Relaxed structures: I-42d CuInSe2(110) on P-4m2 InGaAs2(100) [zincblende (110)]

1 cell of CuInSe2(110) on 2 of InGaAs2(100), with [1-1-1] along [011]; the film is strained by +2.1% and +0.9% in the plane and −1.5% along its normal. The learned potential PET-MAD placed the film on the substrate, for up to three pairs of terminations. DFT then relaxed up to 6 Å on each side of the interface, with the rest of the substrate held and the rest of the film rigid, and the same atoms of each slab alone.

The interface (24 As, 11 Cu, 12 Ga, 23 In and 22 Se atoms), relaxed in r2SCAN+rVV10:
92
Lattice="4.1287 5.929 0 -4.1287 5.929 0 0 0 60.48" pbc="T T F"
As -0.004 1.472 7.513
As -0.004 7.401 7.513
Ga -2.068 8.5 8.282
Ga 2.061 8.5 8.282
In 0.001 0.029 9.748
In 0.001 5.958 9.748
As -2.065 4.346 9.943
As 2.063 4.346 9.943
As 0.002 1.565 11.919
As 0.002 7.494 11.919
Ga -2.063 8.873 11.984
Ga 2.066 8.873 11.984
In 0 0 14.02
As -2.064 4.327 14.02
As 2.064 4.327 14.02
In 0 5.929 14.02
As 0 1.602 16.084
Ga -2.064 2.964 16.084
Ga 2.064 2.964 16.084
As 0 7.531 16.084
In 0 0 18.149
As -2.064 4.327 18.149
As 2.064 4.327 18.149
In 0 5.929 18.149
As 0 1.602 20.213
Ga -2.064 2.964 20.213
Ga 2.064 2.964 20.213
As 0 7.531 20.213
In 0 0 22.277
As -2.064 4.327 22.277
As 2.064 4.327 22.277
In 0 5.929 22.277
As 0 1.602 24.342
Ga -2.064 2.964 24.342
Ga 2.064 2.964 24.342
As 0 7.531 24.342
In -0.005 0.008 26.413
As -2.061 4.342 26.379
As 2.066 4.328 26.398
In 0.009 5.941 26.421
Ga 2.063 8.879 28.405
As 0.013 1.622 28.48
Ga 2.074 3.018 28.492
As -0.004 7.541 28.496
As -2.047 4.37 30.416
In 4.042 5.827 30.435
In 0.097 5.877 30.514
As 2.059 4.191 30.631
In 1.986 8.796 32.547
Se 0.124 1.443 32.635
Cu -1.971 8.767 32.555
Se -0.103 7.252 32.764
Se 1.934 4.286 34.506
Cu 0.001 5.742 34.643
Se -1.944 4.296 34.744
In -0.015 11.646 34.691
Se 0.12 7.257 36.529
In -2.066 8.709 36.648
Cu 2.05 8.72 36.639
Se -0.135 1.34 36.783
Se -2.192 4.291 38.541
In -0.004 5.748 38.661
Cu -0.006 11.676 38.662
Se 2.183 4.29 38.785
Se 0.12 1.327 40.555
Cu -2.069 8.712 40.68
In 2.06 8.711 40.678
Se -0.128 7.255 40.799
Se 1.937 4.291 42.574
Cu -0.006 5.747 42.694
In -0.004 11.677 42.694
Se -1.946 4.29 42.817
Se 0.12 7.256 44.588
In -2.068 8.711 44.711
Cu 2.06 8.712 44.712
Se -0.128 1.326 44.831
Se -2.192 4.291 46.606
In -0.004 5.748 46.726
Cu -0.006 11.676 46.726
Se 2.183 4.29 46.849
Se 0.12 1.324 48.607
Cu -2.081 8.724 48.783
In 2.088 8.732 48.751
Se -0.113 7.287 48.854
Se 1.84 4.377 50.619
In -0.059 11.637 50.735
Se -1.93 4.371 50.848
Cu -0.054 6.009 50.919
In -1.935 8.238 52.124
Cu 2.026 8.329 52.136
Se -0.087 1.304 52.833
Se 0.175 7.181 52.979

The strained slab of I-42d CuInSe2(110) alone (11 Cu, 11 In and 22 Se atoms), relaxed in r2SCAN+rVV10:
44
Lattice="4.1287 5.929 0 -4.1287 5.929 0 0 0 33.6" pbc="T T F"
Se -0.197 7.185 6.52
Se 0.077 1.319 6.66
In 1.917 8.24 7.36
Cu -2.045 8.329 7.35
Se 1.924 4.367 8.645
Cu 0.053 5.992 8.563
In 0.049 11.644 8.753
Se -1.849 4.375 8.874
Se 0.11 7.283 10.633
In -2.092 8.728 10.745
Cu 2.074 8.729 10.712
Se -0.129 1.321 10.886
Se -2.189 4.291 12.648
In -0.002 5.747 12.768
Cu -0.003 11.676 12.769
Se 2.185 4.29 12.891
Se 0.122 1.326 14.662
Cu -2.066 8.712 14.786
In 2.063 8.711 14.785
Se -0.125 7.254 14.906
Se 1.94 4.291 16.68
Cu -0.003 5.747 16.801
In -0.001 11.676 16.8
Se -1.944 4.29 16.924
Se 0.122 7.255 18.694
In -2.066 8.711 18.817
Cu 2.062 8.712 18.818
Se -0.125 1.325 18.938
Se -2.189 4.291 20.712
In -0.002 5.747 20.832
Cu -0.003 11.676 20.833
Se 2.185 4.29 20.956
Se 0.122 1.324 22.713
Cu -2.078 8.723 22.89
In 2.091 8.732 22.858
Se -0.11 7.286 22.961
Se 1.843 4.377 24.726
In -0.056 11.637 24.841
Se -1.927 4.37 24.954
Cu -0.052 6.009 25.026
In -1.932 8.237 26.23
Cu 2.029 8.329 26.243
Se -0.084 1.304 26.94
Se 0.178 7.181 27.086

The interface (24 As, 11 Cu, 12 Ga, 23 In and 22 Se atoms), relaxed in r2SCAN+rVV10:
92
Lattice="4.1287 5.929 0 -4.1287 5.929 0 0 0 60.48" pbc="T T F"
As -2.07 4.101 7.627
As 2.059 4.101 7.627
In -0.006 5.509 8.265
In -0.006 11.438 8.265
Ga -2.063 2.978 9.827
Ga 2.066 2.978 9.827
As 0 1.605 9.873
As 0 7.534 9.873
As -2.064 4.307 11.942
As 2.065 4.307 11.942
In 0.001 5.923 11.965
In 0.001 11.852 11.965
As 0 1.602 14.015
Ga -2.064 2.964 14.015
Ga 2.064 2.964 14.015
As 0 7.531 14.015
In 0 0 16.079
As -2.064 4.327 16.079
As 2.064 4.327 16.079
In 0 5.929 16.079
As 0 1.602 18.143
Ga -2.064 2.964 18.143
Ga 2.064 2.964 18.143
As 0 7.531 18.143
In 0 0 20.208
As -2.064 4.327 20.208
As 2.064 4.327 20.208
In 0 5.929 20.208
As 0 1.602 22.272
Ga -2.064 2.964 22.272
Ga 2.064 2.964 22.272
As 0 7.531 22.272
In 0 0 24.336
As -2.064 4.327 24.336
As 2.064 4.327 24.336
In 0 5.929 24.336
As 0 1.586 26.419
Ga -2.055 2.962 26.393
Ga 2.058 2.958 26.386
As 0.002 7.533 26.399
As 2.082 4.34 28.433
In -0.004 5.913 28.449
In 0.009 0.046 28.546
As -2.078 4.328 28.45
Ga 1.985 2.873 30.401
Ga -1.977 2.92 30.472
As 0.008 7.551 30.51
As 0 1.483 30.721
Se 2.181 4.412 32.418
Se -2.182 4.297 32.534
Cu -4.053 5.836 32.473
In -0.081 5.864 32.485
Se -0.147 1.353 34.422
In -2.083 8.712 34.528
Cu 2.039 8.759 34.46
Se 0.112 7.287 34.676
Se -1.962 4.31 36.39
In -0.011 11.7 36.547
Se 1.922 4.321 36.642
Cu -0.031 5.76 36.552
Se -0.137 7.29 38.426
Cu -2.08 8.746 38.547
In 2.05 8.747 38.546
Se 0.108 1.361 38.67
Se 2.174 4.326 40.44
In -0.014 5.782 40.563
Cu -0.014 11.711 40.565
Se -2.202 4.325 40.684
Se -0.137 1.361 42.458
In -2.078 8.747 42.578
Cu 2.049 8.746 42.579
Se 0.108 7.29 42.702
Se -1.954 4.326 44.472
Cu -0.014 5.782 44.597
In -0.014 11.71 44.595
Se 1.927 4.325 44.716
Se -0.137 7.29 46.491
Cu -2.08 8.746 46.611
In 2.05 8.747 46.611
Se 0.108 1.361 46.734
Se 2.174 4.323 48.492
In 0.014 5.802 48.636
Se -2.187 4.356 48.739
Cu -0.026 11.723 48.668
Se -0.234 1.447 50.504
In -2.133 8.707 50.62
Se 0.125 7.37 50.733
Cu -2.128 3.079 50.804
Cu -0.048 5.399 52.021
In 0.12 11.237 52.008
Se 1.968 4.303 52.718
Se -1.899 4.252 52.864
